Relaxed structures: amorphous SiO2/HfO2 with an oxide layer of 50% Ag and 50% W

Each slab has the added oxide between SiO2 below and HfO2 above. Learned potentials melted, quenched and relaxed it. DFT then relaxed only its middle, for up to 12 steps.

A slab (Ag4Hf24O110Si24W4), relaxed in r2SCAN:
166
Lattice="10.5 0 0 0 10.5 0 0 0 30" pbc="T T F"
O 9.397 2.346 5.438
O 8.346 4.826 5.445
O 0.727 4.237 5.471
Si 9.644 3.925 5.84
O 1.41 1.772 5.908
O 10.32 10.194 5.929
O 3.377 3.662 6.115
O 6.551 6.678 6.051
Si 10.37 1.303 6.224
Si 1.814 3.294 6.318
O 2.364 9.515 6.433
Si 7.235 5.285 6.561
O 6.019 4.172 6.707
O 4.699 8.564 6.657
Si 0.819 9.331 6.884
O 4.219 6.012 6.976
Si 5.361 7.169 7.043
Si 4.443 4.417 7.099
O 0.429 7.787 7.212
O 9.6 4.135 7.427
Si 3.451 9.07 7.561
O 9.992 1.498 7.805
O 1.483 3.366 7.916
O 7.773 5.666 8.071
O 2.749 7.837 8.399
O 0.869 9.965 8.384
Si 0.24 4.218 8.545
O 4.112 3.984 8.624
Si 1.226 7.245 8.56
O 5.928 7.349 8.571
O 4.053 10.207 8.564
O 0.948 5.666 8.657
Si 10.428 0.563 9.059
Si 7.053 6.454 9.282
O 3.235 1.687 9.551
O 9.155 10.415 9.796
Si 3.648 3.172 9.928
Si 3.721 0.239 10.023
O 10.306 3.769 10.013
O 8.107 7.391 10.045
O 0.714 7.726 10.048
O 0.693 1.424 10.208
O 6.304 5.552 10.415
O 7.291 1.45 10.773
O 5.013 3.06 10.837
O 2.325 3.649 10.763
O 2.734 9.751 10.77
Si 0.87 2.885 10.912
O 4.983 0.43 11.046
Si 8.373 0.287 11.154
Si 5.821 1.764 11.361
Si 8.159 7.824 11.607
Si 0.643 7.738 11.667
O 7.785 9.399 11.731
Si 5.958 5.889 11.963
O 9.616 7.369 12.136
O 4.411 6.287 12.204
O 9.266 0.88 12.348
O 1.764 6.737 12.322
O 0.84 9.206 12.314
Si 2.278 9.993 12.337
O 0.295 3.011 12.422
O 6.975 7.071 12.433
O 2.188 1.066 12.583
O 6.35 4.638 12.902
O 6.038 2.01 12.976
Si 3.069 6.255 13.142
Si 9.702 2.145 13.222
O 3.283 9.206 13.329
O 8.412 3.081 13.533
Si 6.818 3.295 13.635
O 2.868 4.732 13.759
Ag 4.872 0.058 13.954
Ag 2.897 2.098 14.204
O 10.271 1.597 14.652
O 3.337 6.828 14.68
O 6.392 3.488 15.175
O 6.088 8.223 15.268
Ag 6.699 6.017 15.396
Ag 2.38 9.261 15.351
O 6.83 0.617 15.639
W 3.224 5.122 15.678
O 0.268 7.771 15.735
O 3.521 3.376 15.765
W 6.364 9.504 16.402
W 0.049 1.635 16.511
O 8.343 9.055 16.454
O 1.117 0.15 16.689
O 1.089 2.953 16.684
O 1.791 5.403 16.721
O 4.671 5.554 16.734
O 4.655 10.095 16.712
O 8.792 2.341 16.763
Hf 6.892 2.402 16.755
O 8.541 6.274 16.79
W 9.566 7.812 16.949
O 6.742 3.932 18.166
O 10.332 8.952 18.307
O 6.362 9.079 18.257
O 6.162 1.345 18.352
O 10.322 1.3 18.48
O 3.037 1.129 18.649
O 10.069 6.609 18.572
O 2.985 9.082 18.58
O 6.625 6.472 18.728
O 10.057 4.087 18.792
Hf 1.246 5.31 18.754
Hf 4.984 5.343 18.803
O 3.132 6.233 18.793
Hf 4.665 10.322 18.814
Hf 8.348 5.225 18.865
Hf 1.345 10.361 18.86
O 1.847 3.78 19.787
O 4.762 3.627 19.85
Hf 6.585 2.433 20.061
Hf 9.892 2.464 20.098
Hf 3.057 7.761 20.147
Hf 3.122 2.391 20.179
Hf 6.64 7.93 20.151
Hf 10.024 7.945 20.209
O 8.142 3.736 20.28
O 4.834 8.941 20.323
O 8.32 8.928 20.268
O 1.281 9.013 20.433
O 8.295 1.282 20.539
O 1.256 6.432 20.541
O 4.876 1.128 20.584
O 1.26 1.238 20.579
O 4.859 6.413 20.6
O 8.406 6.391 20.572
O 3.069 2.323 22.236
O 6.569 2.325 22.237
O 10.063 2.327 22.238
O 3.068 7.575 22.248
O 6.569 7.577 22.249
O 10.061 7.579 22.25
O 3.071 5.05 22.439
O 6.572 5.05 22.441
O 10.071 5.052 22.444
O 3.07 10.296 22.433
O 6.571 10.297 22.436
O 10.07 10.299 22.436
Hf 1.32 0.913 22.719
Hf 4.822 0.912 22.719
Hf 8.32 0.915 22.722
Hf 1.32 6.165 22.733
Hf 4.822 6.164 22.733
Hf 8.32 6.168 22.736
Hf 3.071 3.575 23.822
Hf 6.572 3.574 23.824
Hf 10.071 3.576 23.825
Hf 3.07 8.83 23.828
Hf 6.57 8.83 23.831
Hf 10.069 8.832 23.832
O 1.319 2.282 24.19
O 4.82 2.281 24.191
O 8.319 2.282 24.197
O 1.317 7.536 24.203
O 4.819 7.535 24.205
O 8.318 7.536 24.211
O 1.321 9.977 24.25
O 1.324 4.722 24.256
O 4.821 4.721 24.255
O 8.322 4.723 24.257
O 4.819 9.977 24.251
O 8.32 9.979 24.253

A slab (Ag4Hf24O110Si24W4), relaxed in r2SCAN:
166
Lattice="10.5 0 0 0 10.5 0 0 0 29" pbc="T T F"
O 6.332 1.3 5.036
O 9.19 0.723 5.057
O 3.861 0.31 5.199
O 1.359 10.039 5.283
O 3.289 8.157 5.463
O 3.444 5.372 5.616
Si 7.74 1.018 5.81
Si 2.856 9.693 5.845
Si 10.483 0.13 5.928
Si 4.929 1.329 5.89
O 4.402 2.863 5.97
Si 3.821 6.833 6.242
O 5.456 6.79 6.259
O 7.414 4.981 6.529
O 1.947 3.514 6.615
Si 3.469 4.04 6.565
O 8.003 7.577 6.625
O 7.447 10.14 6.592
O 0.426 1.409 6.798
O 7.867 2.301 6.797
O 9.841 3.925 6.763
O 9.927 9.384 6.801
Si 6.879 6.454 6.954
Si 0.567 2.962 7.189
Si 8.284 3.799 7.225
Si 8.409 9.022 7.23
O 5.157 0.792 7.423
O 3.045 9.826 7.476
O 3.082 6.84 7.72
O 3.98 4.497 8.07
O 5.314 8.679 8.243
Si 4.472 10.071 8.249
O 6.716 6.516 8.573
O 0.556 2.949 8.807
O 8.104 3.951 8.817
O 8.279 9.181 8.822
Si 3.39 5.802 8.943
Si 5.722 7.534 9.345
O 4.433 0.023 9.779
O 2.06 5.628 9.847
O 4.493 6.619 9.856
O 2.445 1.693 10.034
O 5.797 3.116 10.113
Si 1.01 2.414 10.244
Si 7.322 3.646 10.175
Si 8.039 8.854 10.389
O 6.511 8.293 10.553
Si 3.531 0.828 10.818
O 10.445 1.277 10.756
O 7.202 5.11 10.884
O 8.146 2.516 11.04
O 8.979 7.737 11.08
O 3.585 4.165 11.213
O 8.217 10.298 11.158
Si 8.997 1.21 11.45
O 1.107 3.568 11.36
Si 1.799 5.074 11.384
Si 4.859 3.291 11.464
O 2.749 10.165 11.634
O 4.48 1.705 11.826
O 0.21 5.83 11.765
Si 9.486 6.719 12.283
Si 6.672 5.319 12.406
O 2.566 5.871 12.605
O 5.949 3.817 12.658
O 5.415 6.279 12.825
O 8.098 5.949 12.995
O 3.651 8.151 13.029
O 9.161 1.183 13.09
Si 3.855 6.528 13.311
W 2.676 9.679 13.416
O 1.136 0.297 13.516
O 9.908 7.749 13.498
Ag 6.264 0.864 13.587
Ag 8.128 9.144 13.81
O 3.861 0.134 14.169
Si 10.358 1.012 14.186
O 3.313 3.267 14.503
O 0.303 2.55 14.609
O 3.673 6.355 14.907
O 1.916 8.682 14.899
O 0.124 5.611 15.006
Hf 0.174 7.629 15.438
O 9.984 0.151 15.478
O 7.327 10.215 15.488
Ag 7.154 7.276 15.626
O 5.307 1.567 15.711
W 10.292 3.981 15.664
O 5.247 8.478 15.843
W 4.191 2.932 15.931
O 8.613 3.895 15.893
Hf 3.424 7.803 16.269
O 5.206 4.347 16.509
O 9.204 8.238 16.506
Ag 1.591 0.448 16.706
Hf 5.803 10.22 16.779
O 1.309 7.361 17.101
O 3.528 9.737 17.143
O 3.092 2.35 17.236
O 0.646 3.991 17.229
Hf 8.869 10.248 17.236
O 7.32 1.083 17.575
O 6.673 6.247 17.705
O 10.208 1.524 17.809
O 7.085 9.076 17.949
O 7.248 3.717 18.239
O 3.872 7.322 18.155
W 5.823 4.746 18.342
O 0.056 9.545 18.455
O 3.884 4.449 18.668
O 9.607 5.894 18.68
O 4.892 0.654 18.823
Hf 0.245 7.537 19.005
Hf 3.645 9.5 19.129
Hf 0.115 4.305 19.169
Hf 3.587 2.23 19.312
Hf 7.035 7.584 19.289
Hf 7.423 1.931 19.357
O 2.335 0.532 19.505
Hf 0.189 0.811 19.528
O 1.502 5.76 19.567
O 8.72 0.456 19.719
Hf 3.411 6.199 19.672
O 5.5 3.043 19.836
O 1.747 3.064 19.868
O 9.065 3.159 19.91
O 5.606 5.833 19.858
O 8.871 8.111 19.884
O 2.098 8.279 19.892
O 5.344 8.566 19.939
O 0.167 1.87 21.515
O 3.664 1.871 21.517
O 7.166 1.87 21.516
O 0.168 7.121 21.52
O 3.665 7.12 21.521
O 7.163 7.122 21.52
O 0.165 4.392 21.708
O 3.665 4.393 21.713
O 7.166 4.393 21.711
O 0.165 9.642 21.711
O 3.668 9.645 21.71
O 7.164 9.642 21.714
Hf 1.914 3.274 22.001
Hf 5.415 3.275 22.001
Hf 8.915 3.274 22.001
Hf 1.916 8.525 22.004
Hf 5.414 8.523 22.007
Hf 8.915 8.524 22.005
Hf 0.166 0.609 23.097
Hf 3.667 0.609 23.098
Hf 7.166 0.608 23.099
Hf 0.166 5.858 23.099
Hf 3.664 5.858 23.102
Hf 7.165 5.858 23.1
O 1.914 1.898 23.473
O 5.416 1.893 23.468
O 8.915 1.894 23.47
O 1.912 4.707 23.527
O 5.416 4.703 23.53
O 8.916 4.705 23.528
O 1.915 7.149 23.476
O 5.412 7.144 23.476
O 8.915 7.145 23.474
O 1.917 9.959 23.526
O 5.414 9.952 23.535
O 8.916 9.955 23.531

A slab (Ag4Hf24O110Si24W4), relaxed in r2SCAN:
166
Lattice="10.5 0 0 0 10.5 0 0 0 30" pbc="T T F"
O 3.067 4.83 5.432
O 4.667 7.1 5.5
O 5.625 4.54 5.552
O 2.52 8.545 5.627
O 5.421 1.825 5.813
O 1.335 2.779 5.842
Si 4.436 5.567 5.946
O 4.965 9.688 5.945
O 0.708 10.421 5.885
O 0.04 7.7 5.962
O 9.241 5.176 6.073
Si 4.02 8.399 6.236
O 3.071 0.876 6.333
O 7.597 3.036 6.311
Si 1.106 8.886 6.345
Si 1.522 1.25 6.447
Si 5.995 3.208 6.417
Si 2.011 4.146 6.474
Si 4.64 0.647 6.579
Si 10.241 6.297 6.74
O 1.077 5.396 6.928
Si 8.636 4.002 7.042
O 4.352 5.691 7.567
O 9.753 3.099 7.783
O 2.792 3.655 7.827
O 5.402 3.393 7.941
O 3.855 8.33 7.866
O 1.115 1.322 7.992
O 1.316 8.785 7.971
O 5.012 0.699 8.163
O 7.817 4.798 8.198
O 9.558 6.74 8.159
Si 4.153 4.334 8.426
Si 10.461 2.067 8.801
Si 2.661 8.774 8.889
Si 8.626 5.834 9.128
O 9.267 1.106 9.248
O 2.98 10.207 9.543
Si 4.289 0.653 9.589
Ag 7.523 2.319 9.91
O 4.657 4.894 9.888
O 7.267 6.415 9.853
Ag 9.278 9.623 9.925
O 0.643 2.977 9.992
O 2.477 7.691 10.088
O 9.56 5.053 10.242
O 3.755 2.005 10.374
O 5.419 0 10.557
Si 6.176 5.343 10.565
Si 10.237 3.834 11.042
O 6.897 4.026 11.023
O 9.675 8.232 11.444
O 9.353 2.627 11.748
Si 2.761 7.779 11.68
O 5.741 6.308 11.841
O 4.182 8.553 11.86
Si 3.734 2.039 12.009
Si 4.931 9.942 11.994
O 0.147 0.167 12.215
O 0.589 4.387 12.343
O 3.142 6.369 12.439
O 5.147 2.706 12.485
O 1.626 8.532 12.49
Si 0.045 9.006 12.504
O 3.841 0.516 12.574
Si 9.798 1.421 12.739
O 2.582 2.827 12.811
O 6.255 9.785 12.89
Si 4.669 6.252 12.996
O 8.44 0.848 13.381
Si 1.227 3.422 13.483
O 4.904 4.881 13.836
Si 7.109 0.174 13.899
O 0.222 2.192 13.867
O 10.067 8.857 14.057
W 5.649 3.185 14.198
O 4.848 7.38 14.246
O 6.201 1.392 14.452
O 7.218 3.847 14.813
Ag 9.909 6.99 14.909
O 1.433 4.151 14.954
O 7.476 9.663 15.143
O 4.469 3.039 15.528
Ag 0.714 9.771 15.725
O 2.685 8.561 15.801
W 4.036 7.493 15.902
O 9.694 5.204 16.003
O 3.414 5.86 16.257
O 6.261 5.791 16.62
W 0.611 3.969 16.677
Hf 7.876 4.556 16.685
O 9.369 0.299 16.9
W 7.736 9.995 16.928
O 6.328 0.552 17.127
Hf 4.744 4.398 17.072
O 1.61 2.539 17.153
O 9.538 3.082 17.208
O 5.022 8.084 17.279
O 6.47 3.29 17.517
O 7.71 8.371 17.718
O 1.096 4.995 18.063
O 3.936 3.284 18.491
O 7.867 5.537 18.569
Hf 6.303 6.904 18.612
O 1.013 0.321 18.733
O 4.676 5.725 18.676
Hf 9.738 1.484 18.78
O 7.932 0.284 18.859
O 4.353 0.744 18.955
Hf 6.267 1.752 19.03
Hf 2.519 1.866 19.153
O 8.231 2.688 19.506
O 0.548 2.773 19.593
O 6.151 8.537 19.917
O 2.753 8.648 19.969
O 9.737 8.511 20.13
O 5.953 3.304 20.313
Hf 4.308 4.523 20.282
Hf 7.813 4.471 20.306
Hf 1.041 4.611 20.279
Hf 0.995 9.544 20.293
Hf 4.383 9.728 20.274
Hf 8.05 9.493 20.381
O 2.704 3.27 20.599
O 9.67 0.509 20.72
O 9.687 5.323 20.722
O 2.641 5.778 20.749
O 6.255 5.856 20.686
O 6.226 0.512 20.77
O 2.614 0.55 20.8
O 0.933 4.591 22.395
O 4.43 4.589 22.397
O 7.93 4.59 22.395
O 0.932 9.841 22.394
O 4.43 9.839 22.395
O 7.932 9.84 22.392
O 0.933 1.868 22.588
O 4.432 1.867 22.589
O 7.931 1.867 22.588
O 0.932 7.117 22.589
O 4.432 7.116 22.592
O 7.933 7.116 22.588
Hf 2.681 0.754 22.879
Hf 6.181 0.754 22.878
Hf 9.682 0.755 22.877
Hf 2.681 6.003 22.881
Hf 6.181 6.003 22.88
Hf 9.682 6.004 22.879
Hf 0.933 3.339 23.978
Hf 4.432 3.339 23.98
Hf 7.932 3.339 23.979
Hf 0.932 8.591 23.979
Hf 4.433 8.589 23.979
Hf 7.932 8.589 23.976
O 9.68 9.883 24.349
O 2.683 2.192 24.403
O 6.182 2.193 24.403
O 9.681 2.192 24.402
O 2.679 4.634 24.355
O 6.181 4.635 24.354
O 9.681 4.633 24.352
O 2.682 7.443 24.404
O 6.183 7.444 24.402
O 9.682 7.442 24.404
O 2.68 9.884 24.352
O 6.183 9.885 24.351

A slab (Ag4Hf24O110Si24W4), relaxed in r2SCAN:
166
Lattice="10.5 0 0 0 10.5 0 0 0 30" pbc="T T F"
O 4.816 9.271 5.383
O 5.303 1.534 5.509
O 2.946 6.941 5.606
O 7.318 10.379 5.594
O 1.127 8.597 5.697
O 5.71 4.229 5.81
Si 5.718 0.02 5.957
O 1.994 0.681 6.027
O 5.503 6.865 6.091
Si 4.252 7.87 6.099
O 0.053 6.23 6.173
O 7.854 5.862 6.309
Si 1.434 7.113 6.292
O 9.991 10.393 6.3
Si 5.011 2.874 6.391
O 3.381 3.003 6.357
O 0.699 2.908 6.467
Si 1.025 9.971 6.526
Si 8.499 0.38 6.606
O 8.59 2.023 6.584
Si 6.28 5.552 6.598
Si 2.096 2.129 6.783
Si 9.253 5.872 7.141
Si 9.8 2.844 7.314
O 5.594 0.103 7.58
O 3.852 8.416 7.566
O 9.397 4.352 7.68
O 5.571 2.79 7.936
O 1.685 7.072 7.912
O 8.112 10.235 8.05
O 1.512 9.627 8.056
O 6.005 5.307 8.199
O 2.183 1.842 8.387
O 9.069 6.907 8.405
Si 2.499 8.381 8.447
O 10.091 1.973 8.65
Si 6.66 10.375 8.762
Si 5.738 3.947 9.075
Si 0.977 1.805 9.465
O 6.127 9.041 9.49
O 6.871 1.002 9.912
O 4.365 3.932 9.944
Si 9.085 7.029 10.026
O 2.98 8.26 9.958
O 6.94 3.853 10.181
O 0.93 0.488 10.414
O 1.066 3.095 10.427
O 10.306 8.005 10.532
O 9.479 5.559 10.592
O 7.666 7.494 10.769
Si 6.41 8.54 10.993
O 3.56 5.934 11.329
Si 3.414 7.53 11.333
Si 7.484 0.835 11.416
O 9.087 0.796 11.525
Si 4.042 4.407 11.468
O 4.981 8.035 11.645
Si 6.927 3.759 11.824
Si 0.145 0.477 11.851
O 6.899 9.853 11.883
Si 1.296 3.164 12.025
Si 0.437 8.004 12.06
O 7.015 2.168 12.223
O 2.869 3.539 12.168
Si 9.603 5.308 12.192
O 2.05 7.756 12.216
O 5.459 4.318 12.298
O 8.142 4.611 12.53
O 0.3 4.302 12.609
O 0.227 9.536 12.591
O 0.842 1.721 12.673
O 10.072 6.789 12.802
O 3.582 9.449 14.193
Ag 5.872 9.67 14.182
O 3.745 3.634 14.747
Ag 4.652 5.776 14.838
O 7.552 10.303 15.361
O 6.677 6.448 15.463
O 2.944 7.04 15.597
W 3.407 8.761 15.799
O 5.507 1.778 15.96
O 2.574 1.645 16.18
W 4.045 2.808 16.239
O 9.363 1.849 16.306
O 9.04 7.624 16.311
Ag 0.743 6.867 16.434
Hf 7.44 1.207 16.52
O 4.987 9.118 16.624
O 2.038 9.511 16.664
W 7.736 6.579 16.835
Hf 0.699 1.946 16.938
O 5.03 4.294 16.898
O 8.755 5.027 16.913
O 1.867 3.849 17.124
Ag 9.033 9.447 18.02
O 6.921 7.826 18.112
O 6.974 0.236 18.298
O 0.623 0.54 18.348
O 3.907 2.695 18.377
O 7.195 2.895 18.41
O 3.583 8.051 18.511
O 0.415 8.157 18.466
O 0.056 2.986 18.579
O 7.094 5.471 18.617
O 3.733 0.062 18.659
O 0.346 5.416 18.688
Hf 5.372 9.296 18.68
O 3.447 5.239 18.761
Hf 5.439 4.096 18.882
Hf 8.83 4.18 18.852
W 1.85 4.295 18.91
Hf 1.966 9.375 18.867
Hf 3.776 1.471 20.049
Hf 7.194 1.464 20.049
Hf 0.032 1.475 20.133
O 1.988 2.872 20.087
Hf 3.642 6.832 20.133
Hf 7.181 6.893 20.127
Hf 0.133 6.992 20.11
O 8.849 7.914 20.198
O 5.483 2.662 20.344
O 8.847 2.718 20.323
O 5.435 7.987 20.262
O 5.488 0.142 20.484
O 8.96 0.246 20.493
O 1.882 0.271 20.535
O 5.351 5.433 20.515
O 8.903 5.406 20.487
O 1.943 8.024 20.472
O 1.871 5.471 20.582
O 0.167 1.338 22.206
O 3.667 1.343 22.2
O 7.162 1.339 22.202
O 0.164 6.588 22.211
O 3.669 6.593 22.208
O 7.164 6.589 22.211
O 0.167 4.062 22.401
O 3.661 4.066 22.403
O 7.163 4.065 22.402
O 0.164 9.313 22.397
O 3.663 9.317 22.406
O 7.165 9.312 22.401
Hf 1.914 5.177 22.695
Hf 5.413 5.179 22.696
Hf 8.916 5.178 22.693
Hf 1.913 10.429 22.687
Hf 5.415 10.427 22.688
Hf 8.914 10.428 22.687
Hf 0.165 2.592 23.788
Hf 3.664 2.59 23.788
Hf 7.162 2.591 23.786
Hf 0.165 7.845 23.79
Hf 3.664 7.842 23.792
Hf 7.165 7.84 23.793
O 1.922 1.296 24.16
O 5.416 1.296 24.16
O 8.907 1.3 24.158
O 1.912 3.736 24.221
O 5.41 3.737 24.216
O 8.916 3.739 24.213
O 1.92 6.549 24.164
O 5.415 6.546 24.17
O 8.916 6.548 24.166
O 1.91 8.99 24.215
O 5.415 8.986 24.214
O 8.915 8.99 24.214

A slab (Ag4Hf24O110Si24W4), relaxed in r2SCAN:
166
Lattice="10.5 0 0 0 10.5 0 0 0 30" pbc="T T F"
O 3.835 1.949 5.433
O 5.42 7.312 5.432
O 4.566 9.791 5.516
O 7.179 9.641 5.594
O 4.214 4.76 5.68
O 2.009 0.063 5.867
O 0.617 8.298 5.924
O 9.753 10.49 5.925
O 2.869 7.014 5.971
Si 5.799 8.831 5.998
Si 3.579 0.453 6.076
O 0.619 5.64 6.059
Si 4.319 6.324 6.176
O 7.817 1.751 6.283
Si 3.627 3.347 6.279
Si 8.202 0.136 6.405
Si 0.658 9.84 6.421
O 2.006 3.444 6.457
Si 1.352 7.005 6.52
O 9.778 3.491 6.567
Si 0.667 4.243 6.889
Si 8.435 2.931 7.267
O 5.976 8.555 7.591
O 3.978 0.544 7.654
O 4.425 3.103 7.675
O 7.401 4.099 7.79
O 4.625 6.351 7.778
O 0.725 9.852 8.03
O 8.092 10.269 8
O 1.272 7.04 8.153
Si 4.677 1.736 8.513
O 0.771 4.534 8.488
O 8.822 2.155 8.634
Si 5.634 7.336 8.604
O 6.238 1.427 8.837
Si 7.788 0.97 9.048
O 6.863 6.361 9.054
Si 7.072 4.715 9.297
Si 1.123 5.9 9.299
Si 1.05 9.768 9.571
O 3.853 1.83 9.875
O 4.956 8.111 9.875
O 2.418 8.969 9.917
O 1.26 0.794 10.021
O 5.728 4.208 10.094
O 2.528 5.81 10.09
O 8.273 4.074 10.253
O 10.225 9.197 10.317
O 10.469 6.227 10.394
O 8.094 1.214 10.655
Si 3.769 8.765 10.793
Si 8.795 2.694 11.047
O 10.412 2.579 11.218
Si 3.874 1.402 11.426
O 4.187 10.248 11.448
Si 0.948 1.351 11.502
Si 5.299 4.065 11.683
Si 2.875 6.046 11.667
O 3.42 7.585 11.878
Si 9.91 9.317 11.924
O 4.992 2.47 12.04
O 3.991 4.945 12.032
Si 0.009 6.348 12.028
O 2.421 1.736 12.092
O 0.276 0.148 12.38
O 8.388 9.378 12.375
O 6.508 4.777 12.528
O 1.48 5.79 12.483
O 10.495 7.895 12.515
O 8.33 2.989 12.585
O 9.205 5.557 12.621
Si 8.021 4.515 13.051
Ag 6.71 10.47 13.171
Ag 8.398 8.448 14.321
O 5.049 0.238 14.55
O 7.975 4.53 14.681
O 10.388 3.138 15.42
W 8.837 3.528 15.994
O 8.431 7.515 16.176
W 5.136 10.214 16.223
O 7.903 2.049 16.328
O 1.764 5.972 16.291
Ag 10.354 6.786 16.314
O 0.308 0.363 16.407
O 3.429 3.719 16.395
O 5.267 8.369 16.409
O 7.059 10.111 16.51
O 3.493 10.346 16.971
Ag 2.475 8.019 17.174
W 2.617 4.827 17.418
Hf 7.058 8.092 17.382
O 8.992 4.464 17.505
O 5.49 1.069 17.633
W 0.312 0.416 18.109
Hf 7.573 0.912 18.085
O 4.001 5.697 18.268
O 9.086 9.905 18.37
O 9.545 1.897 18.466
O 1.577 3.8 18.471
O 6.83 6.556 18.539
O 1.215 9.322 18.517
O 1.843 1.388 18.64
Hf 3.867 0.866 18.927
O 6.811 9.469 19.029
O 7.125 2.652 19.129
O 1.719 6.282 19.222
Hf 8.957 3.78 19.49
O 3.893 2.76 19.692
O 3.781 9.511 19.713
O 9.101 5.813 19.849
Hf 3.655 6.116 20.226
O 0.107 0.215 20.348
Hf 1.848 2.775 20.351
Hf 6.937 6.16 20.448
Hf 9.007 9.52 20.415
O 5.33 0.883 20.46
O 5.273 4.846 20.547
Hf 1.747 9.442 20.535
Hf 5.816 2.887 20.639
O 0.077 3.823 20.591
O 5.202 7.43 20.599
Hf 0.448 6.121 20.663
Hf 5.729 9.395 20.712
O 10.489 8.095 20.755
O 7.868 0.493 21.064
O 2.529 0.866 21.068
O 7.637 4.179 21.053
O 2.564 4.541 21.112
O 7.693 7.991 21.103
O 2.557 7.652 21.169
O 1.261 2.552 22.714
O 6.507 2.568 22.712
O 1.265 6.055 22.715
O 6.51 6.058 22.713
O 1.258 9.561 22.708
O 6.508 9.556 22.705
O 3.785 2.562 22.912
O 9.035 2.562 22.907
O 3.788 6.059 22.908
O 9.04 6.056 22.902
O 3.785 9.561 22.901
O 9.032 9.557 22.912
Hf 2.67 0.81 23.194
Hf 7.923 0.81 23.194
Hf 2.672 4.31 23.2
Hf 7.919 4.311 23.197
Hf 2.673 7.811 23.192
Hf 7.921 7.805 23.194
Hf 0.006 2.557 24.296
Hf 5.256 2.562 24.298
Hf 0.005 6.056 24.295
Hf 5.258 6.061 24.298
Hf 0.008 9.557 24.293
Hf 5.256 9.56 24.289
O 1.299 0.805 24.668
O 4.109 0.808 24.72
O 6.549 0.812 24.661
O 9.36 0.811 24.721
O 1.299 4.306 24.67
O 4.109 4.313 24.729
O 6.55 4.313 24.672
O 9.358 4.31 24.724
O 1.3 7.812 24.662
O 4.109 7.814 24.719
O 6.55 7.811 24.665
O 9.359 7.803 24.721
